Relaxed structures: amorphous SiO2/HfO2 with an oxide layer of 75% Ho and 25% Mo

Each slab has the added oxide between SiO2 below and HfO2 above. Learned potentials melted, quenched and relaxed it. DFT then relaxed only its middle, for up to 12 steps.

A slab (Hf24Ho6Mo2O111Si24), relaxed in r2SCAN:
167
Lattice="10.5 0 0 0 10.5 0 0 0 30" pbc="T T F"
O 4.976 3.59 5.457
O 7.311 4.863 5.508
O 5.118 6.359 5.517
O 6.064 8.851 5.569
O 5.819 0.955 5.658
O 8.28 0.032 5.79
O 0.345 1.408 5.835
O 8.697 2.614 5.763
O 3.318 1.573 5.935
Si 5.746 4.946 5.973
Si 4.845 2.131 6.209
Si 5.002 7.804 6.247
O 3.46 8.271 6.172
Si 6.719 10.214 6.194
Si 9.296 1.217 6.339
Si 8.514 4.124 6.321
O 9.864 5.05 6.266
Si 1.825 1.175 6.513
O 1.703 10.051 6.519
O 1.164 7.209 6.724
Si 2.095 8.552 6.999
Si 0.31 5.913 7.298
O 5.679 4.941 7.606
O 5.481 2.404 7.719
O 1.847 2.175 7.801
O 7.958 3.794 7.817
O 5.318 7.782 7.847
O 6.62 9.999 7.831
O 9.252 0.925 7.968
O 1.253 4.799 8.03
Si 6.4 3.652 8.29
O 9.771 6.56 8.323
O 2.117 8.838 8.597
Si 1.799 3.466 8.779
Si 5.643 9.071 8.78
O 8.858 8.914 8.997
O 4.357 10.012 9.098
Si 8.904 0.018 9.28
O 3.164 3.927 9.584
Si 9.404 7.489 9.592
Si 2.891 9.742 9.713
O 0.779 2.86 9.909
O 6.466 3.652 9.857
O 2.169 0.607 10.133
O 7.548 0.353 10.152
O 10.137 0.358 10.226
O 5.867 8.424 10.283
O 8.267 6.668 10.401
Si 0.812 1.388 10.639
O 0.15 7.727 10.64
Si 3.418 4.388 11.132
O 3.344 8.991 11.087
O 3.573 6.009 11.343
Si 6.475 3.602 11.444
Si 4.91 8.863 11.551
Si 7.066 0.533 11.694
O 4.888 3.837 11.794
O 6.893 2.121 11.922
Si 8.15 6.24 11.973
O 7.472 4.727 12.053
O 5.663 10.232 12.062
O 0.64 1.547 12.198
O 2.418 3.838 12.221
Si 0.232 7.478 12.262
O 9.716 6.215 12.544
O 8.167 10.492 12.731
Si 3.303 6.716 12.803
O 1.755 7.24 12.789
O 7.324 7.325 12.78
O 4.574 7.877 12.871
O 10.19 8.799 13.034
Si 9.128 9.748 13.793
Ho 3.796 3.561 13.905
Ho 0.157 2.304 14.006
O 3.561 5.795 14.122
O 5.995 2.944 14.282
O 9.881 0.373 14.721
O 2.105 2.459 14.702
Ho 6.446 7.732 14.672
O 8.8 3.411 14.805
O 6.83 5.607 14.864
O 8.291 8.97 14.97
Mo 7.137 3.908 15.207
O 3.354 0.04 15.988
O 4.117 3.775 16.078
O 3.492 7.827 16.18
O 0.852 8.499 16.227
Ho 2.781 2.215 16.676
Ho 3.275 5.565 16.675
Mo 2.466 9.178 16.65
Ho 9.575 9.815 16.716
O 6.434 7.688 16.821
O 6.82 3.715 16.924
O 1.029 0.459 17.14
O 1.621 4.134 17.072
O 8.007 10.009 18.368
O 4.861 5.723 18.541
O 2.534 9.03 18.498
O 4.975 2.189 18.748
O 2.308 6.039 18.691
Hf 6.236 7.374 18.678
O 2.272 2.291 18.833
O 7.448 5.69 18.754
O 7.514 2.274 18.87
O 10.28 2.389 18.873
O 10.288 5.886 18.881
O 5.279 9.334 18.891
O 10.436 9.257 18.858
Hf 6.361 3.977 19
Hf 1.038 4.128 18.985
Hf 0.986 0.714 19.138
Hf 6.4 0.593 19.181
Hf 1.014 7.525 19.299
O 7.764 7.736 20.095
Hf 3.684 2.304 20.31
Hf 3.672 5.831 20.29
Hf 8.815 5.827 20.291
Hf 3.819 9.269 20.326
Hf 8.878 9.396 20.264
O 2.554 0.408 20.398
Hf 8.885 2.379 20.365
O 2.503 4.128 20.43
O 7.706 4.071 20.581
O 7.682 0.517 20.72
O 5.017 4.063 20.682
O 5.016 7.46 20.688
O 2.476 7.63 20.652
O 5.021 0.576 20.8
O 10.23 0.59 20.766
O 10.217 4.103 20.774
O 10.202 7.577 20.829
O 3.852 2.317 22.443
O 9.103 2.313 22.442
O 3.854 5.81 22.438
O 9.101 5.815 22.438
O 3.852 9.326 22.435
O 9.1 9.325 22.434
O 1.127 2.315 22.642
O 6.377 2.312 22.632
O 1.124 5.812 22.635
O 6.376 5.808 22.639
O 1.125 9.317 22.632
O 6.374 9.312 22.635
Hf 0.009 0.565 22.927
Hf 5.258 0.562 22.924
Hf 0.011 4.062 22.93
Hf 5.259 4.059 22.929
Hf 0.012 7.565 22.922
Hf 5.264 7.56 22.925
Hf 2.595 2.313 24.029
Hf 7.842 2.309 24.024
Hf 2.597 5.812 24.021
Hf 7.847 5.809 24.023
Hf 2.596 9.317 24.019
Hf 7.847 9.314 24.021
O 3.885 0.565 24.397
O 6.691 0.562 24.45
O 9.134 0.562 24.399
O 3.887 4.064 24.401
O 9.134 4.064 24.398
O 1.45 7.565 24.444
O 3.888 7.566 24.391
O 6.7 7.56 24.45
O 9.139 7.566 24.391
O 1.443 0.562 24.453
O 1.446 4.066 24.456
O 6.695 4.058 24.454

A slab (Hf24Ho6Mo2O111Si24), relaxed in r2SCAN:
167
Lattice="10.5 0 0 0 10.5 0 0 0 30" pbc="T T F"
O 4.485 0.013 5.005
O 4.401 7.62 5.068
O 4.502 2.638 5.552
O 2.312 8.982 5.645
Si 3.951 9.093 5.604
O 3.802 5.15 5.747
Si 5.057 1.201 6.002
O 6.688 1.162 6.167
Si 4.222 6.594 6.349
O 2.048 3.235 6.38
Si 3.596 3.694 6.396
O 0.42 6.954 6.782
Si 1.615 8.083 6.854
O 10.227 4.294 7.005
O 8.996 0.065 7.054
O 5.656 6.439 7.091
O 4.698 9.013 7.068
O 8.428 6.353 7.28
O 2.917 7.122 7.263
Si 7.608 0.792 7.483
O 4.47 0.941 7.519
Si 0.862 3.185 7.48
Si 9.959 5.845 7.521
O 0.477 1.61 7.663
O 0.916 9.347 7.655
Si 10.395 0.1 7.916
O 4.059 3.789 7.943
Si 6.963 6.134 7.983
Si 5.059 10.08 8.216
O 6.933 4.547 8.274
O 8.03 2.126 8.355
O 6.671 10.283 8.382
O 1.39 3.783 8.906
Si 7.169 3.219 9.143
O 10.165 5.653 9.168
O 6.839 7.235 9.172
Si 4.353 3.568 9.498
O 10.175 0.088 9.557
O 5.697 2.651 9.561
O 4.333 9.82 9.607
Si 0.802 4.8 10.025
O 4.747 5.023 10.153
O 7.992 3.501 10.493
O 3.268 3.001 10.551
Si 7.066 7.674 10.699
O 1.738 5.835 10.762
Si 0.185 0 11.097
O 8.585 7.89 11.082
Si 4.528 9.241 11.107
O 0.708 3.553 11.222
O 6.174 8.97 11.213
O 1.785 0.324 11.293
O 3.604 8.018 11.41
Si 5.371 5.295 11.592
O 6.534 6.413 11.553
O 0.123 9.026 11.709
Si 2.204 3.218 11.767
Si 7.429 3.001 11.932
O 9.857 1.044 12.068
O 6.92 1.512 12.107
O 6.243 4.085 12.284
O 4.237 10.41 12.257
Ho 2.485 6.672 12.588
Si 2.681 0.344 12.662
O 2.718 2.004 12.816
Mo 9.493 7.905 12.819
O 2.529 4.316 12.943
O 4.541 5.798 12.858
O 8.654 3.293 12.982
O 8.487 6.514 13.335
Si 9.605 2.004 13.365
Ho 6.732 10.349 13.422
O 0.513 7.281 13.52
O 8.662 9.192 13.681
Ho 6.505 5.998 13.976
O 5.75 8.291 14.004
O 2.156 10.091 13.983
O 0.393 2.323 14.251
O 8.61 1.293 14.508
Mo 3.382 3.364 14.484
O 5.106 3.494 14.519
O 3.146 7.469 14.766
O 6.074 0.998 15.102
Si 4.684 7.949 15.161
O 3.161 1.836 15.306
Hf 7.32 2.546 15.636
O 2.874 4.579 15.626
O 7.289 4.59 15.564
Hf 2.051 8.991 15.8
O 10.486 9.097 15.754
O 5.375 6.66 15.924
Ho 0.06 1.137 16.034
O 4.214 9.208 16.079
O 7.936 7.819 16.201
Si 9.107 8.888 16.583
Ho 4.556 0.761 16.662
O 1.954 0.12 17.004
O 8.763 10.437 17.018
O 8.86 2.522 17.056
Hf 7.3 6 17.072
O 6.372 2.154 17.424
Ho 3.396 5.793 17.424
O 1.998 7.722 17.528
O 9.172 5.438 17.557
O 0.832 2.304 17.673
O 3.654 2.509 17.852
O 5.593 4.967 17.92
O 1.312 5.172 17.877
O 9.513 8.233 18.055
Hf 10.266 3.86 18.396
Hf 0.354 6.802 18.532
O 6.682 9.977 18.516
Hf 8.058 1.209 18.62
O 3.845 10.401 18.723
Hf 2.243 1.473 18.825
O 4.313 7.386 18.763
Hf 5.221 3.223 18.871
O 7.085 6.721 18.968
Hf 7.885 8.568 19.35
Hf 2.958 8.528 19.644
O 9.244 2.529 19.714
O 3.665 4.893 19.661
O 6.354 1.679 19.869
O 10.185 5.452 19.901
O 1.313 3.316 20.004
Hf 5.365 6.11 20.025
O 8.902 10.243 19.995
O 1.038 8.029 20.068
Hf 5.454 10.336 20.121
O 1.268 0.729 20.526
O 3.854 2.27 20.518
O 6.001 4.134 20.463
O 6.368 8.547 20.741
O 8.949 7.694 20.942
O 3.693 9.92 21.065
O 3.502 7.388 21.245
Hf 0.017 2.381 21.385
Hf 2.703 4.126 21.36
Hf 10.047 9.406 21.738
Hf 10.171 5.97 21.841
Hf 5.432 2.51 21.876
O 6.074 6.207 21.896
O 6.222 0.331 21.955
O 1.677 5.701 22.099
Hf 2.581 0.61 22.334
O 9.771 4.035 22.381
Hf 7.443 7.653 22.416
O 9.729 0.867 22.477
O 1.829 2.538 22.507
O 4.463 4.162 22.609
O 1.295 9.665 22.638
O 7.251 2.741 22.672
O 0.209 7.576 22.886
Hf 2.3 7.734 22.89
O 8.385 9.332 23.033
O 8.507 6.075 23.122
O 4.297 1.353 23.158
Hf 8.019 0.991 23.593
Hf 5.104 5.875 23.632
O 3.417 9.466 23.59
Hf 5.337 9.918 23.572
O 5.902 7.946 23.742
Hf 8.143 4.118 23.807
O 3.35 6.606 24.134
O 6.489 4.876 24.606
O 8.741 2.462 24.711
O 6.577 0.299 24.762

A slab (Hf24Ho6Mo2O111Si24), relaxed in r2SCAN:
167
Lattice="10.5 0 0 0 10.5 0 0 0 30" pbc="T T F"
O 0.985 2.749 5.474
O 1.237 5.369 5.601
O 4.037 5.784 5.672
O 2.121 0.061 5.848
O 10.129 0.573 5.849
O 2.299 7.861 5.826
O 9.185 4.072 6.057
Si 2.515 6.272 6.149
Si 1.067 1.28 6.183
O 7.373 2.01 6.236
Si 0.334 4.105 6.171
O 6.572 4.59 6.16
O 6.233 7.219 6.22
O 8.583 8.67 6.154
Si 5.492 5.781 6.486
Si 7.741 3.559 6.688
Si 1.964 9.177 6.723
O 6.373 9.893 6.693
Si 9.562 9.841 6.762
Si 7.108 8.425 6.852
Si 7.122 0.737 7.251
O 0.416 9.106 7.273
O 8.574 0.166 7.778
O 1.441 1.63 7.752
O 0.587 4.054 7.772
O 2.531 6.176 7.767
O 5.068 5.57 8.046
O 2.905 9.26 8.049
O 7.752 3.458 8.343
O 3.155 3.699 8.317
O 7.347 8.009 8.412
O 6.284 1.317 8.508
Si 1.657 3.068 8.489
Si 3.575 5.255 8.601
Si 6.824 2.614 9.429
O 9.518 8.818 9.474
Si 2.986 9.521 9.625
Si 8.031 8.275 9.841
O 2.85 0.61 9.949
O 1.393 2.815 10.099
O 5.621 3.487 10.142
O 3.6 5.287 10.218
O 4.412 9.063 10.222
O 1.721 8.722 10.266
O 0.255 0.336 10.352
Si 0.181 9.219 10.526
O 7.794 2.1 10.607
O 7.038 9.319 10.621
Si 1.552 1.234 10.673
O 8.295 7.011 10.806
Si 4.755 4.429 11.193
Si 5.584 9.366 11.305
O 0.095 5.94 11.625
Ho 1.705 4.664 11.821
O 10.187 8.562 11.912
O 5.568 5.55 11.997
Si 9.496 7.05 11.985
O 5.325 0.215 12.15
O 1.774 1.226 12.248
Si 8.264 2.308 12.159
O 3.726 3.701 12.202
O 9.87 2.108 12.252
O 5.481 8.127 12.389
O 2.923 6.47 12.487
O 7.92 3.746 12.711
O 7.609 1.125 13.071
Si 0.639 1.911 13.22
Mo 4.272 7.12 13.345
O 8.744 6.846 13.369
Si 6.029 0.935 13.454
O 1.335 3.342 13.513
Ho 7.19 5.478 13.5
O 5.424 2.332 13.93
O 3.544 8.391 14.253
O 0.337 0.956 14.48
Ho 3.531 3.124 14.492
O 5.137 6.07 14.59
O 5.994 10.449 14.776
O 2.929 1.069 14.876
O 2.362 5.371 14.897
O 10.023 4.903 15.495
Si 1.484 1.013 15.671
O 7.438 5.28 15.799
Ho 3.881 9.88 15.993
Mo 1.143 5.685 16.07
O 1.32 2.456 16.324
Si 8.679 4.355 16.323
Hf 6.887 0.919 16.366
O 8.117 2.797 16.389
O 4.527 3.92 16.456
O 1.269 7.373 16.526
O 4.91 7.939 16.622
O 1.679 10.208 16.622
Hf 5.502 5.784 16.715
O 4.958 1.083 16.91
O 7.51 9.853 17.214
O 1.711 4.931 17.497
O 9.316 4.499 17.857
O 4.021 6.063 18.11
Hf 4.815 2.848 18.156
O 6.44 4.306 18.164
O 6.588 6.838 18.295
O 9.734 7.157 18.339
O 9.847 9.604 18.324
O 6.632 1.742 18.434
Ho 0.975 2.967 18.363
Hf 0.935 8.489 18.426
O 9.694 1.812 18.502
O 2.968 2.114 18.593
Hf 4.653 7.984 18.604
O 3.187 9.35 18.597
Hf 8.079 8.447 18.689
Hf 8.129 3.07 18.802
O 6.03 9.222 19.29
Hf 9.935 0.421 19.938
Hf 2.788 0.571 19.908
O 4.699 4.128 19.925
O 0.824 4.496 19.915
Ho 2.857 5.404 19.907
Hf 6.306 5.527 19.931
Hf 9.833 5.815 19.869
Hf 6.548 0.444 20.05
O 1.157 9.795 19.998
O 1.168 7.108 20.069
O 8.132 4.532 20.185
O 8.259 9.78 20.224
O 4.691 1.27 20.343
O 1.146 1.74 20.389
O 4.693 6.931 20.423
O 8.111 7.086 20.406
O 8.135 1.808 20.473
O 2.896 0.601 22.064
O 6.405 0.604 22.062
O 9.906 0.604 22.057
O 2.894 5.853 22.066
O 6.403 5.858 22.062
O 9.901 5.857 22.068
O 2.899 3.125 22.264
O 6.401 3.129 22.254
O 9.9 3.131 22.256
O 2.909 8.378 22.261
O 6.408 8.381 22.252
O 9.911 8.379 22.26
Hf 1.147 2.011 22.547
Hf 4.651 2.013 22.549
Hf 8.153 2.013 22.543
Hf 4.658 7.264 22.547
Hf 8.157 7.264 22.548
Hf 1.158 7.261 22.554
Hf 2.899 4.596 23.649
Hf 6.403 4.598 23.643
Hf 9.9 4.597 23.649
Hf 2.909 9.847 23.649
Hf 6.41 9.846 23.644
Hf 9.911 9.849 23.645
O 1.152 0.635 24.018
O 4.654 0.637 24.017
O 8.162 0.637 24.013
O 1.152 5.886 24.026
O 4.65 5.888 24.015
O 8.149 5.889 24.021
O 1.146 3.444 24.076
O 4.654 3.448 24.074
O 8.149 3.447 24.072
O 1.162 8.694 24.081
O 4.664 8.696 24.076
O 8.157 8.697 24.074

A slab (Hf24Ho6Mo2O111Si24), relaxed in r2SCAN:
167
Lattice="10.5 0 0 0 10.5 0 0 0 30" pbc="T T F"
O 3.092 10.142 5.448
O 5.09 1.649 5.466
O 2.459 2.173 5.481
O 7.808 2.2 5.731
O 2.63 7.328 5.755
Si 3.602 1.123 5.951
O 10.441 2.784 6.046
O 6.095 4.151 5.992
O 2.141 4.635 6.139
O 9.418 0.23 6.209
Si 6.279 2.517 6.183
O 0.182 6.115 6.201
Si 3.26 8.761 6.298
Si 1.507 3.139 6.378
Si 9.194 1.832 6.507
Si 1.749 6.162 6.531
O 4.846 8.746 6.522
O 8.343 5.433 6.638
O 9.32 8.074 6.766
O 6.265 6.781 6.938
Si 6.777 5.261 6.983
Si 9.443 6.507 7.137
O 7.219 9.412 7.061
Si 8.832 9.543 7.162
Si 6.088 8.315 7.428
O 3.617 1.126 7.582
O 6.202 2.205 7.781
O 2.619 8.9 7.776
O 1.699 2.822 7.973
O 8.988 1.961 8.132
O 1.749 6.509 8.139
O 6.53 4.688 8.482
Si 3.077 2.262 8.609
O 4.138 3.494 8.709
O 9.324 9.931 8.66
O 9.465 6.393 8.769
Si 5.746 3.326 8.86
Si 2.61 7.685 8.851
O 5.972 8.357 9.061
O 3.969 6.852 9.165
Si 9.23 0.934 9.43
O 0.186 4.172 9.546
Si 9.626 5.33 10.014
Si 5.248 7.295 10.045
O 0.117 1.64 10.226
O 2.494 2.313 10.16
O 2.008 8.197 10.226
Si 1.011 3.049 10.411
O 6.112 3.178 10.398
O 8.245 4.626 10.509
O 6.015 6.011 10.624
O 8.453 0.725 10.809
Si 6.713 4.6 11.001
O 4.82 8.227 11.228
O 10.139 5.971 11.412
Si 1.687 8.146 11.828
O 1.121 3.859 11.877
O 0.329 8.957 11.983
Ho 10.26 0.396 12.241
O 1.837 6.587 12.358
O 6.34 4.274 12.529
Si 0.716 5.393 12.504
O 2.834 8.999 12.65
Si 4.433 8.696 12.687
O 5.373 9.843 13.189
O 4.304 2.022 13.318
Ho 6.384 1.16 13.356
O 1.387 1.39 13.596
O 4.544 7.338 13.634
O 8.063 2.797 13.769
Si 7.246 4.207 13.839
O 8.104 5.544 13.798
O 8.917 0.051 13.899
O 0.244 5.322 14.067
Mo 2.847 2.232 14.294
O 2.548 3.991 14.474
O 10.128 8.22 14.709
Si 9.002 9.322 15
O 6.278 4.192 15.152
Hf 9.038 6.608 15.161
O 7.691 8.344 15.185
O 6.761 0.868 15.349
Mo 3.82 7.422 15.305
Ho 8.94 1.757 15.525
O 2.236 6.736 15.64
O 3.297 1.815 15.933
O 4.19 9.044 15.938
Hf 1.13 4.694 15.954
O 0.2 3.053 16.108
O 4.845 6.373 16.238
O 9.064 10.134 16.413
Ho 6.431 9.731 16.648
Si 6.874 4.451 16.662
O 7.64 5.906 16.656
O 10.168 5.884 16.711
O 7.953 3.208 16.817
O 5.683 4.338 17.775
O 2.336 4.559 17.82
O 5.136 0.659 18.058
Ho 3.845 2.563 18.157
O 7.725 8.294 18.18
O 7.708 0.912 18.307
O 10.232 1.09 18.309
O 2.555 8.077 18.339
O 10.248 8.136 18.304
O 5.155 8.243 18.255
O 2.526 0.843 18.359
Ho 3.931 6.338 18.378
Hf 8.983 6.507 18.408
Hf 8.924 2.648 18.64
Hf 9.191 9.836 18.633
Hf 3.785 9.71 18.747
O 8.259 4.589 18.835
O 0.137 6.07 19.592
O 0.096 3.043 19.744
Hf 6.363 0.966 19.848
Hf 1.199 1.108 19.792
O 5.357 2.768 19.803
Hf 1.449 4.544 19.807
Hf 1.181 7.993 19.779
Hf 6.476 8.068 19.845
Hf 6.516 4.467 19.863
O 5.446 6.167 19.879
O 0.125 9.829 20.081
O 2.635 2.811 20.167
O 7.951 6.581 20.247
O 5.254 9.789 20.238
O 7.834 2.606 20.317
O 2.629 6.236 20.259
O 2.57 9.741 20.349
O 7.857 9.781 20.29
O 1.465 1.043 21.935
O 6.714 1.038 21.947
O 1.46 4.539 21.936
O 6.71 4.533 21.949
O 1.462 8.041 21.937
O 6.711 8.029 21.949
O 3.994 1.038 22.131
O 9.242 1.036 22.141
O 3.99 4.542 22.133
O 9.237 4.533 22.149
O 3.992 8.041 22.133
O 9.24 8.035 22.144
Hf 2.876 2.789 22.415
Hf 8.126 2.783 22.436
Hf 2.875 6.29 22.417
Hf 8.126 6.284 22.435
Hf 2.877 9.79 22.417
Hf 8.129 9.785 22.431
Hf 0.218 1.037 23.526
Hf 5.46 1.036 23.528
Hf 0.217 4.534 23.528
Hf 5.459 4.537 23.529
Hf 0.216 8.036 23.527
Hf 5.459 8.037 23.529
O 1.513 2.789 23.893
O 4.313 2.789 23.944
O 6.755 2.784 23.908
O 1.512 6.288 23.894
O 4.313 6.291 23.949
O 6.756 6.282 23.908
O 1.511 9.792 23.892
O 6.755 9.786 23.898
O 9.57 2.783 23.961
O 9.571 6.288 23.957
O 4.312 9.788 23.952
O 9.569 9.788 23.957

A slab (Hf24Ho6Mo2O111Si24), relaxed in r2SCAN:
167
Lattice="10.5 0 0 0 10.5 0 0 0 30" pbc="T T F"
O 4.387 8.602 5.44
O 2.157 7.042 5.58
O 7.006 9.18 5.605
O 1.742 9.541 5.658
O 4.971 0.527 5.85
O 9.665 8.575 5.867
Si 2.89 8.423 6.015
Si 5.517 9.542 6.156
O 5.868 2.868 6.294
O 2.182 4.626 6.319
O 10.315 5.756 6.259
O 10.125 0.453 6.387
O 7.888 6.806 6.363
Si 8.16 8.385 6.438
O 8.047 4.34 6.464
Si 0.329 9.527 6.477
O 3.144 2.26 6.602
Si 1.388 6 6.557
Si 4.702 1.822 6.761
O 0.4 2.81 6.778
Si 8.85 5.644 6.928
Si 1.938 3.24 7.082
Si 7.188 3.207 7.186
O 8.286 2.009 7.341
Si 9.874 1.693 7.359
O 3.113 8.473 7.632
O 5.635 9.435 7.77
O 8.072 8.752 8.033
O 0.643 9.047 8.015
O 1.496 6.551 8.088
O 4.987 1.571 8.353
O 8.966 5.626 8.551
Si 1.843 8.073 8.556
O 1.97 3.516 8.667
O 6.578 3.609 8.655
O 10.328 1.296 8.844
Si 6.776 9.222 8.896
Si 5.447 2.761 9.402
O 4.345 3.93 9.557
O 6.351 7.797 9.631
O 9.067 3.452 9.895
Si 2.815 3.766 10.038
Si 8.796 5.032 10.007
O 6.734 10.303 10.041
Si 9.751 2.019 10.187
O 1.993 8.238 10.165
O 2.156 5.165 10.599
O 7.411 5.512 10.652
O 6.047 2.148 10.766
O 8.645 1.115 10.869
O 9.993 5.657 10.91
Si 6.593 6.896 10.935
Si 7.062 0.921 11.169
O 0.473 2.271 11.222
O 2.97 2.817 11.323
Si 0.922 5.495 11.557
O 5.192 6.388 11.619
Si 1.994 8.259 11.783
O 7.37 7.785 12.03
O 1.28 6.858 12.365
O 3.477 8.185 12.41
O 1.068 9.405 12.464
O 6.95 0.629 12.724
Si 0.296 2.809 12.733
O 0.876 4.402 12.795
Si 4.447 6.965 12.934
O 9.328 2.598 13.227
Ho 3.475 3.497 13.237
O 5.679 3.89 13.364
O 3.439 5.761 13.528
O 9.537 8.127 13.711
O 1.436 2.197 13.79
Si 0.337 9.036 13.909
Hf 7.564 7.789 13.968
O 5.459 7.402 14.109
O 7.745 5.617 14.184
Ho 8.308 1.028 14.316
Mo 6.644 4.361 14.738
Hf 1.776 6.265 14.745
O 1.502 8.196 14.711
O 10.378 10.366 14.757
O 7.405 9.547 14.964
O 4.057 2.483 15.089
Si 1.246 2.604 15.387
O 7.511 2.915 15.447
O 1.974 4.086 15.416
O 3.902 9.753 15.358
O 10.216 2.694 15.81
O 0.079 6.184 15.908
O 5.636 4.956 16.043
O 8.116 7.354 16.07
O 3.053 6.494 16.236
Hf 3.976 0.991 16.281
O 1.826 1.38 16.355
Hf 3.968 8.306 16.603
O 8.72 0.717 16.799
Hf 0.137 0.043 16.871
O 5.888 0.532 16.875
Ho 3.6 4.317 16.918
Hf 7.282 9.391 16.975
Mo 9.4 6.696 17.138
O 0.112 8.611 17.162
Hf 8.812 2.874 17.278
O 5.753 8.184 17.379
O 8.824 4.993 17.479
O 4.294 2.355 17.876
O 3.278 9.491 18.027
O 8.44 8.138 18.279
O 10.21 2.702 18.605
O 7.215 2.958 18.576
O 2.383 4.359 18.6
Hf 6.002 1.339 18.743
O 10.416 6.613 18.814
O 10.299 10.454 18.875
O 7.03 10.125 18.97
Hf 10.348 8.561 19.471
Ho 0.332 4.588 19.624
O 6.863 6.267 19.624
O 2.132 0.897 19.95
Ho 3.331 2.759 19.935
Hf 6.921 8.233 19.913
O 4.689 0.862 20.06
Hf 3.354 9.819 20.086
Hf 7.017 4.428 20.192
Ho 0.161 1.421 20.432
O 1.596 8.709 20.505
O 5.309 3.526 20.572
O 5.075 8.656 20.584
O 8.814 3.719 20.657
O 8.758 8.58 20.701
O 1.415 3.235 20.774
O 3.424 4.883 22.303
O 6.926 4.88 22.302
O 10.423 4.882 22.301
O 3.43 10.128 22.298
O 6.925 10.132 22.3
O 10.431 10.133 22.297
O 3.427 2.355 22.488
O 6.922 2.354 22.493
O 10.424 2.357 22.495
O 3.424 7.603 22.498
O 6.929 7.601 22.49
O 10.421 7.606 22.496
Hf 1.675 3.472 22.781
Hf 5.173 3.474 22.783
Hf 8.673 3.472 22.783
Hf 1.674 8.719 22.781
Hf 5.177 8.72 22.782
Hf 8.674 8.722 22.781
Hf 3.427 0.884 23.88
Hf 6.923 0.886 23.884
Hf 10.426 0.884 23.881
Hf 3.421 6.134 23.888
Hf 6.925 6.136 23.885
Hf 10.42 6.134 23.887
O 8.678 10.095 24.249
O 1.678 2.03 24.305
O 5.172 2.035 24.311
O 8.672 2.035 24.31
O 1.672 4.838 24.257
O 5.171 4.842 24.258
O 8.672 4.842 24.257
O 1.668 7.28 24.311
O 5.177 7.283 24.309
O 8.67 7.286 24.316
O 1.679 10.088 24.252
O 5.178 10.091 24.254
